Monoclinic La4CoRh5Sn4 from first principles

La4CoRh5Sn4 was modelled from Sc2Rh3Sn2 (R3m; itself a constructed crystal) by replacing 16.7% of the Rh by Co in an ordered pattern, then replacing Sc by La.

Method
Our DFT code relaxed the cell in PBEsol, with our DFT code's soft PAW datasets, plane waves to 420 eV, Gaussian smearing of 0.1 eV. That geometry also served for the hybrid HSE06 (our DFT code).

Computing times, on virtual CPUs of a shared AMD EPYC server
Method | k-points | One run
PBEsol (our DFT code) | 8×5×5 | 2.7 min on 2 CPUs
r2SCAN (VASP) | 8×5×5 | not given
HSE06 (our DFT code) | 8×5×5 | 2.6 min on 16 CPUs
One run is the wall time to compute the 14-atom cell from scratch, at fixed geometry with those k-points, plus any analysis of its bands, orbitals and charges, which differs between methods.

A machine-learned potential finds that this structure, once disturbed, distorts and gains at least 52 meV per atom. The properties listed below are for a state with no moment on Co. HSE06 tends to make a metal's bands too wide and its moments too large, so a GGA is often nearer to measurement. The density of states is a broadened average over interpolated bands, and can be 20% or more from the value at the Fermi level itself. A review of the runs doubts the density of states, as the average over energy may be far from the value at the Fermi level itself, and can even change the other way.

Properties
Property | PBEsol | HSE06
Formation energy (eV/atom) | −0.611 | n/a
Volume per atom (Å³) | 21.28 | n/a
Density of states within 0.4 eV of E_F (states/eV per atom) | 0.67 | 0.51

It has no band gap in PBEsol. It has none in HSE06 either. The machine-learned potential PET-OMat-S has no result, as it relaxes the crystal to another structure.

Structure
data_La4CoRh5Sn4
_symmetry_space_group_name_H-M 'Pm'
_symmetry_Int_Tables_number 6
_cell_length_a 8.114
_cell_length_b 4.687
_cell_length_c 8.288
_cell_angle_alpha 90
_cell_angle_beta 109.01
_cell_angle_gamma 90
loop_
_atom_site_label
_atom_site_fract_x
_atom_site_fract_y
_atom_site_fract_z
La1 0.0001 0 0.0033
La2 0.5013 0.5 0.9995
La3 0.9983 0.5 0.476
La4 0.4851 0 0.4753
Co1 0.1203 0 0.3697
Rh1 0.6257 0.5 0.3739
Rh2 0.115 0.5 0.8454
Rh3 0.6144 0 0.8415
Rh4 0.8732 0 0.6206
Rh5 0.3767 0.5 0.6278
Sn1 0.2436 0 0.7369
Sn2 0.7485 0.5 0.7386
Sn3 0.7529 0 0.2486
Sn4 0.2443 0.5 0.2417